Relaxed structures: CH on ZrNI

In the stack, the two sheets are strained by up to about 3% to share a cell.

The stack (C18H18I8N8Zr8), relaxed in r2SCAN+rVV10:
60
Lattice="7.5161 0 0 -3.758 6.5091 0 0 0 26.566" pbc="T T F"
I 1.879 1.085 7.011
I 5.637 1.085 7.011
I 0 4.339 7.011
I 3.758 4.339 7.011
Zr 0 0 9.212
Zr 3.758 0 9.212
Zr -1.879 3.255 9.212
Zr 1.879 3.255 9.212
N 0 2.17 9.612
N 3.758 2.17 9.612
N -1.879 5.424 9.612
N 1.879 5.424 9.612
N 0 0 11.343
N 3.758 0 11.343
N -1.879 3.255 11.344
N 1.879 3.254 11.343
Zr 0 2.17 11.743
Zr 3.758 2.17 11.743
Zr -1.879 5.424 11.743
Zr 1.879 5.424 11.743
I 1.878 1.085 13.945
I 5.638 1.084 13.944
I 0.001 4.34 13.945
I 3.757 4.341 13.944
H 0.309 1.617 16.89
H 2.818 1.618 16.893
H 5.319 1.619 16.896
H -0.945 3.785 16.893
H 1.564 3.785 16.89
H 4.069 3.784 16.896
H -2.195 5.955 16.89
H 0.31 5.957 16.89
H 2.816 5.956 16.89
C 0.31 1.616 17.998
C 2.816 1.617 18.001
C 5.32 1.617 18.002
C -0.943 3.786 18
C 1.563 3.786 17.998
C 4.068 3.786 18.002
C -2.195 5.956 17.998
C 0.31 5.956 17.998
C 2.815 5.956 17.998
C 0.31 0.17 18.46
C 2.815 0.17 18.461
C 5.321 0.17 18.461
C -0.943 2.34 18.462
C 1.563 2.34 18.461
C 4.068 2.34 18.464
C -2.195 4.51 18.462
C 0.31 4.509 18.46
C 2.815 4.509 18.461
H 0.31 0.17 19.567
H 2.815 0.169 19.568
H 5.321 0.169 19.568
H -0.942 2.34 19.569
H 1.562 2.34 19.568
H 4.068 2.34 19.571
H -2.195 4.51 19.569
H 0.31 4.51 19.567
H 2.814 4.51 19.568
